Relaxed crystal structures

IrVO4 (P21), relaxed in r2SCAN:
{"group": "P2_1", "cell": {"a": 5.763, "b": 4.654, "c": 5.387, "beta": 122.5}, "sites": [["V", "2a", 0.2329, 0.99, 0.7686], ["Ir", "2a", 0.7545, 0.0214, 0.7387], ["O", "2a", 0.1286, 0.2085, 0.9739], ["O", "2a", 0.9153, 0.8075, 0.5354], ["O", "2a", 0.383, 0.8406, 0.5552], ["O", "2a", 0.59, 0.2074, 0.9407]]}

RhVO4 (P21), relaxed in r2SCAN:
{"group": "P2_1", "cell": {"a": 5.806, "b": 4.632, "c": 5.355, "beta": 122.49}, "sites": [["V", "2a", 0.2343, 0.99, 0.7675], ["Rh", "2a", 0.7524, 0.0361, 0.7438], ["O", "2a", 0.1291, 0.2183, 0.9653], ["O", "2a", 0.9185, 0.8237, 0.5446], ["O", "2a", 0.3819, 0.857, 0.5544], ["O", "2a", 0.5882, 0.224, 0.9438]]}

IrVO4 (P2/c), relaxed in r2SCAN:
{"group": "P2/c", "cell": {"a": 4.349, "b": 5.551, "c": 4.985, "beta": 89.9}, "sites": [["Ir", "2f", 0.5, 0.6484, 0.25], ["V", "2e", 0, 0.1498, 0.25], ["O", "4g", 0.2258, 0.1108, 0.9262], ["O", "4g", 0.2575, 0.3774, 0.4091]]}

RhVO4 (Cmcm), relaxed in r2SCAN:
{"group": "Cmcm", "cell": {"a": 6.254, "b": 6.533, "c": 6.046}, "sites": [["Rh", "4a", 0, 0, 0], ["V", "4c", 0, 0.4547, 0.25], ["O", "8g", 0.2926, 0.5011, 0.25], ["O", "8f", 0, 0.3059, 0.014]]}

RhVO4 (P21212), relaxed in r2SCAN:
{"group": "P2_12_12", "cell": {"a": 4.415, "b": 4.841, "c": 5.584}, "sites": [["V", "2a", 0, 0, 0.859], ["Rh", "2b", 0, 0.5, 0.6232], ["O", "4c", 0.2359, 0.6856, 0.8871], ["O", "4c", 0.2454, 0.155, 0.6365]]}

IrVO4 (P21212), relaxed in r2SCAN:
{"group": "P2_12_12", "cell": {"a": 4.512, "b": 4.718, "c": 5.557}, "sites": [["V", "2a", 0, 0, 0.8665], ["Ir", "2b", 0, 0.5, 0.6333], ["O", "4c", 0.2523, 0.6772, 0.8919], ["O", "4c", 0.2482, 0.1506, 0.6288]]}
